Mn3Fe3Co5Si5 (R3m)

This crystal was derived from Mn3Fe8Si5 (Pm-3m; itself a constructed crystal) by replacing 62.5% of the Fe by Cr in an ordered pattern, then replacing Cr by Co.

How was it computed?
We optimised the atoms and lattice with plane-wave r2SCAN in our DFT code, keeping the symmetry. We then ran the hybrid HSE06 (our DFT code) on the result.

Computing times, on virtual CPUs of a shared AMD EPYC server
Method | k-points | One run
r2SCAN (our DFT code) | 6×6×6 | 2.9 min on 2 CPUs
r2SCAN (VASP) | 6×6×6 | not given
r2SCAN (our DFT code, second run) | 6×6×6 | 95 s on 2 CPUs
HSE06 (our DFT code) | 6×6×6 | 2.4 min on 16 CPUs
PBEsol+DMFT (w2dynamics) | 6×6×6 | not given
One run is the wall time to compute the 16-atom cell from scratch, at fixed geometry with those k-points, plus any analysis of its bands, orbitals and charges, which differs between methods. DMFT's k-points and times are for primitive cells, which can have fewer atoms, and one run covers its bands and all the iterations of its loop.

r2SCAN tends to overstate a metal's moments. The formation energy's elemental references include antiferromagnetic fcc Mn. HSE06 tends to make a metal's bands too wide and its moments too large, so a GGA is often nearer to measurement. The density of states is a broadened average over interpolated bands, and can be 20% or more from the value at the Fermi level itself. The spins were started parallel, and another order may lie lower.

Where are the atoms?
The crystal is trigonal (R3m). Its primitive cell in POSCAR format:
Mn3Fe3Co5Si5
1.0
3.9208 -2.2637 3.2097
0 4.5273 3.2097
-3.9208 -2.2637 3.2097
Si Mn Co Fe
5 3 5 3
Direct
0.9975 0.9975 0.9975
0.5008 0.5008 0.5008
0.5015 0.9993 0.9993
0.9993 0.5015 0.9993
0.9993 0.9993 0.5015
0.001 0.5005 0.5005
0.5005 0.001 0.5005
0.5005 0.5005 0.001
0.2466 0.2466 0.2466
0.7527 0.7527 0.7527
0.7564 0.2456 0.2456
0.2456 0.2456 0.7564
0.2456 0.7564 0.2456
0.2466 0.7532 0.7532
0.7532 0.7532 0.2466
0.7532 0.2466 0.7532

What is known of its stability?
At 0 K, the machine-learned potential MACE-MPA-0 finds no imaginary vibration at the zone centre.

What does the calculation predict?
Property | Method and value
Formation energy (eV/atom) | r2SCAN gives −0.371
Spin moment per atom (μB) | r2SCAN gives 0.88, HSE06 gives 1.27
Volume per atom (Å³) | r2SCAN gives 10.68
Density of states within 0.4 eV of E_F (states/eV per atom) | r2SCAN gives 0.49, HSE06 gives 0.23

It has no band gap in r2SCAN, and the states at the Fermi level are mainly Fe d and Co d. It has none in HSE06 either. Dynamical mean-field theory (PBEsol+DMFT in w2dynamics; U = 7.3 eV and J = 0.88 eV on Co d; U = 6.6 eV and J = 0.82 eV on Fe d; U = 6 eV and J = 0.76 eV on Mn d) describes the paramagnet at 600 K. Such results depend on U and J. The paramagnet is a bad metal, in which d electrons of Mn scatter too strongly to form quasiparticles, so it has no mass enhancement. It has unscreened d moments of up to 3.2 μB.